Relaxed crystal structures

KInClF3 (Cmcm), relaxed in r2SCAN+rVV10:
{"group": "Cmcm", "cell": {"a": 4.209, "b": 13.113, "c": 9.198}, "sites": [["K", "4c", 0, 0.3196, 0.25], ["In", "4a", 0, 0, 0], ["Cl", "4c", 0, 0.0835, 0.25], ["F", "4b", 0, 0.5, 0], ["F", "8f", 0, 0.1409, 0.5871]]}

LiInF4 (Pbcn), relaxed in r2SCAN+rVV10:
{"group": "Pbcn", "cell": {"a": 4.743, "b": 11.597, "c": 4.95}, "sites": [["Li", "4c", 0, 0.4442, 0.25], ["In", "4c", 0, 0.1669, 0.25], ["F", "8d", 0.2281, 0.3086, 0.415], ["F", "8d", 0.2641, 0.055, 0.4343]]}

InZrF7 (P21), relaxed in r2SCAN+rVV10:
{"group": "P2_1", "cell": {"a": 5.75, "b": 5.513, "c": 8.058, "beta": 104.95}, "sites": [["In", "2a", 0.3575, 0.25, 0.8112], ["Zr", "2a", 0.8293, 0.7544, 0.73], ["F", "2a", 0.0313, 0.0558, 0.7319], ["F", "2a", 0.5394, 0.9726, 0.6999], ["F", "2a", 0.632, 0.4503, 0.7145], ["F", "2a", 0.141, 0.5694, 0.7527], ["F", "2a", 0.8764, 0.7944, 0.9814], ["F", "2a", 0.7712, 0.7691, 0.474], ["F", "2a", 0.5596, 0.4588, 1.0121]]}

PbInF7 (P21), relaxed in r2SCAN+rVV10:
{"group": "P2_1", "cell": {"a": 5.717, "b": 5.471, "c": 8.112, "beta": 104.57}, "sites": [["In", "2a", 0.3541, 0.25, 0.8113], ["Pb", "2a", 0.8237, 0.7515, 0.7334], ["F", "2a", 0.016, 0.0761, 0.7314], ["F", "2a", 0.5055, 0.9541, 0.6952], ["F", "2a", 0.6358, 0.4237, 0.7063], ["F", "2a", 0.158, 0.5831, 0.7534], ["F", "2a", 0.8867, 0.8152, 0.989], ["F", "2a", 0.7832, 0.7732, 0.4762], ["F", "2a", 0.5638, 0.473, 0.0024]]}

BiInF8 (P6222), relaxed in r2SCAN+rVV10:
{"group": "P6_222", "cell": {"a": 7.413, "c": 10.474}, "sites": [["In", "3a", 0, 0, 0], ["Bi", "3d", 0.5, 0, 0.5], ["F", "6j", 0.0938, 0.1876, 0.5], ["F", "6j", 0.6529, 0.3058, 0.5], ["F", "12k", 0.3133, 0.0208, 0.3673]]}

PbInF7 (P21/c), relaxed in r2SCAN+rVV10:
{"group": "P2_1/c", "cell": {"a": 5.723, "b": 5.435, "c": 16.222, "beta": 106.46}, "sites": [["In", "4e", 0.356, 0.2411, 0.1541], ["Pb", "4e", 0.8245, 0.7442, 0.1164], ["F", "4e", 0.0144, 0.0651, 0.1038], ["F", "4e", 0.5022, 0.9466, 0.0895], ["F", "4e", 0.6536, 0.4055, 0.1153], ["F", "4e", 0.1653, 0.5798, 0.1332], ["F", "4e", 0.8924, 0.795, 0.2455], ["F", "4e", 0.7721, 0.6827, 0.988], ["F", "4e", 0.5616, 0.4501, 0.2593]]}

PbInF7 (P21), relaxed in r2SCAN+rVV10:
{"group": "P2_1", "cell": {"a": 5.636, "b": 5.537, "c": 7.995, "beta": 102.36}, "sites": [["Pb", "2a", 0.3383, 0.25, 0.8036], ["In", "2a", 0.8143, 0.7436, 0.7317], ["F", "2a", 0.0076, 0.0651, 0.7369], ["F", "2a", 0.501, 0.9575, 0.6959], ["F", "2a", 0.6252, 0.422, 0.7018], ["F", "2a", 0.1584, 0.588, 0.7569], ["F", "2a", 0.8664, 0.8071, 0.9911], ["F", "2a", 0.7921, 0.7745, 0.4736], ["F", "2a", 0.572, 0.4561, 0.0026]]}

PbInF7 (P-1), relaxed in r2SCAN+rVV10:
{"group": "P-1", "cell": {"a": 5.383, "b": 5.751, "c": 8.708, "alpha": 91.88, "beta": 64.01, "gamma": 90.26}, "sites": [["In", "2i", 0.5879, 0.7837, 0.2264], ["Pb", "2i", 0.0456, 0.2894, 0.2956], ["F", "2i", 0.4288, 0.0905, 0.1831], ["F", "2i", 0.7208, 0.4662, 0.2765], ["F", "2i", 0.9157, 0.9565, 0.2411], ["F", "2i", 0.2906, 0.5881, 0.1896], ["F", "2i", 0.8557, 0.7249, -0.0266], ["F", "2i", 0.3128, 0.8239, 0.4799], ["F", "2i", 0.1743, 0.3348, 0.4818]]}

InSnF7 (P-1), relaxed in r2SCAN+rVV10:
{"group": "P-1", "cell": {"a": 5.192, "b": 5.765, "c": 8.498, "alpha": 90.13, "beta": 64.91, "gamma": 90.46}, "sites": [["In", "2i", 0.5822, 0.7719, 0.2364], ["Sn", "2i", 0.0624, 0.2708, 0.2829], ["F", "2i", 0.4341, 0.0846, 0.1813], ["F", "2i", 0.7474, 0.4602, 0.2743], ["F", "2i", 0.9227, 0.9535, 0.2471], ["F", "2i", 0.2923, 0.5687, 0.1859], ["F", "2i", 0.8541, 0.7366, -0.0237], ["F", "2i", 0.2991, 0.8204, 0.4886], ["F", "2i", 0.1863, 0.3246, 0.4644]]}
